Relaxed structures from a DFT study of SiI2 adsorbed on Si/Ti-terminated Ti5Si3(0001)

They can include metastable forms and reference structures, such as a clean host or a free molecule. Learned potentials proposed many of the starting structures, and made any amorphous part.

A slab (I2Si37Ti54, net moment 2 μB), relaxed in rev-vdW-DF2 with the first 48 atoms held:
93
Lattice="12.894 0 0 -6.447 11.1665 0 0 0 22.5" pbc="T T F"
Si 6.447 0.807 6
Si 2.525 1.458 6
Si 10.369 1.458 6
Ti 0 1.858 6
Ti 4.838 2.793 6
Ti 8.056 2.793 6
Si 0 4.529 6
Si 3.922 5.18 6
Si 8.972 5.18 6
Ti 6.447 5.58 6
Ti -1.609 6.515 6
Ti 1.609 6.515 6
Si 6.447 8.251 6
Si -2.525 8.902 6
Si 2.525 8.902 6
Ti 0 9.303 6
Ti -4.838 10.237 6
Ti 4.838 10.237 6
Ti 4.298 0 7.276
Ti 8.596 0 7.276
Ti -2.149 3.722 7.276
Ti 2.149 3.722 7.276
Ti -4.298 7.444 7.276
Ti 4.298 7.444 7.276
Ti 1.609 0.929 8.552
Ti 11.285 0.929 8.552
Ti 6.447 1.864 8.552
Si 3.922 2.264 8.552
Si 8.972 2.264 8.552
Si 0 2.915 8.552
Ti 4.838 4.651 8.552
Ti 8.056 4.651 8.552
Ti 0 5.586 8.552
Si -2.525 5.987 8.552
Si 2.525 5.987 8.552
Si 6.447 6.637 8.552
Ti -1.609 8.373 8.552
Ti 1.609 8.373 8.552
Ti 6.447 9.308 8.552
Si -3.922 9.709 8.552
Si 3.922 9.709 8.552
Si 0 10.36 8.552
Ti 4.298 0 9.829
Ti 8.596 0 9.829
Ti -2.149 3.722 9.829
Ti 2.149 3.722 9.829
Ti -4.298 7.444 9.829
Ti 4.298 7.444 9.829
Ti -1.581 6.529 11.041
Ti 1.581 6.532 11.05
Ti 0.002 9.272 11.041
Si 6.445 0.762 11.112
Si 2.548 1.468 11.078
Si 10.342 1.473 11.086
Ti -0.001 1.818 11.067
Ti 4.864 2.808 11.088
Ti 8.027 2.81 11.088
Si 0.002 4.495 11.148
Si 3.882 5.203 11.118
Si 9.01 5.204 11.113
Ti 6.447 5.55 11.088
Si 6.45 8.226 11.078
Si -2.554 8.919 11.091
Si 2.555 8.917 11.148
Ti -4.865 10.253 11.075
Ti 4.872 10.258 11.067
Ti 4.272 0.014 12.534
Ti 8.611 0.012 12.534
Ti 2.157 3.678 12.529
Ti 10.742 3.703 12.534
Ti 4.34 7.459 12.529
Ti 8.571 7.46 12.534
Ti 1.628 0.938 13.468
Ti 11.264 0.941 13.467
Ti 6.452 1.849 13.48
Ti 4.841 4.649 13.483
Ti 8.071 4.655 13.48
Ti -1.617 8.378 13.498
Ti 6.448 9.288 13.468
Si 0.001 2.864 13.649
Ti 0.027 5.579 13.624
Si -2.52 6.002 13.598
Si 2.545 5.975 13.57
Ti 1.629 8.353 13.623
Si 3.967 9.734 13.649
Si -0.011 10.348 13.598
Si 3.966 2.281 13.705
Si 8.94 2.283 13.697
Si 6.454 6.591 13.705
Si -3.96 9.731 13.677
Si -0.365 7.655 15.441
I -0.101 5.242 16.451
I 1.858 8.632 16.452

A slab (I2Si37Ti54, net moment 0.2 μB), relaxed in rev-vdW-DF2 with the first 48 atoms held:
93
Lattice="12.894 0 0 -6.447 11.1665 0 0 0 22.5" pbc="T T F"
Si 6.447 0.807 6
Si 2.525 1.458 6
Si 10.369 1.458 6
Ti 0 1.858 6
Ti 4.838 2.793 6
Ti 8.056 2.793 6
Si 0 4.529 6
Si 3.922 5.18 6
Si 8.972 5.18 6
Ti 6.447 5.58 6
Ti -1.609 6.515 6
Ti 1.609 6.515 6
Si 6.447 8.251 6
Si -2.525 8.902 6
Si 2.525 8.902 6
Ti 0 9.303 6
Ti -4.838 10.237 6
Ti 4.838 10.237 6
Ti 4.298 0 7.276
Ti 8.596 0 7.276
Ti -2.149 3.722 7.276
Ti 2.149 3.722 7.276
Ti -4.298 7.444 7.276
Ti 4.298 7.444 7.276
Ti 1.609 0.929 8.552
Ti 11.285 0.929 8.552
Ti 6.447 1.864 8.552
Si 3.922 2.264 8.552
Si 8.972 2.264 8.552
Si 0 2.915 8.552
Ti 4.838 4.651 8.552
Ti 8.056 4.651 8.552
Ti 0 5.586 8.552
Si -2.525 5.987 8.552
Si 2.525 5.987 8.552
Si 6.447 6.637 8.552
Ti -1.609 8.373 8.552
Ti 1.609 8.373 8.552
Ti 6.447 9.308 8.552
Si -3.922 9.709 8.552
Si 3.922 9.709 8.552
Si 0 10.36 8.552
Ti 4.298 0 9.829
Ti 8.596 0 9.829
Ti -2.149 3.722 9.829
Ti 2.149 3.722 9.829
Ti -4.298 7.444 9.829
Ti 4.298 7.444 9.829
Ti 8.029 2.805 11.044
Si 6.456 0.749 11.149
Si 2.569 1.492 11.12
Si 10.331 1.474 11.131
Ti 0.002 1.834 11.089
Ti 4.887 2.808 11.06
Si 0.004 4.512 11.108
Si 3.89 5.18 11.125
Ti 6.436 5.566 11.093
Ti -1.586 6.533 11.058
Ti 1.594 6.535 11.086
Si 6.465 8.23 11.081
Si -2.561 8.913 11.111
Si 2.523 8.922 11.071
Ti -0.013 9.251 11.065
Ti 4.851 10.237 11.119
Ti -4.866 10.272 11.09
Si 9.002 5.202 11.152
Ti 4.287 7.482 12.324
Ti -2.103 3.719 12.537
Ti -2.172 11.138 12.534
Ti 2.119 3.734 12.551
Ti -4.315 7.474 12.551
Ti 2.194 11.096 12.554
Ti 1.603 0.928 13.486
Ti 11.32 0.91 13.496
Ti 6.452 1.861 13.53
Si 9.004 2.24 13.54
Ti 8.031 4.634 13.541
Ti 0 5.59 13.537
Ti -1.639 8.383 13.523
Ti 1.627 8.401 13.519
Ti 6.463 9.305 13.478
Si 3.903 2.247 13.562
Ti 4.813 4.644 13.552
Si -2.56 5.968 13.572
Si 2.559 5.997 13.594
Si 6.417 6.659 13.613
Si -0.007 10.39 13.576
Si 0.002 2.885 13.716
Si -3.949 9.73 13.705
Si 3.967 9.699 13.774
Si 4.306 7.414 14.918
I 6.442 3.674 15.717
I -0.027 7.474 15.686
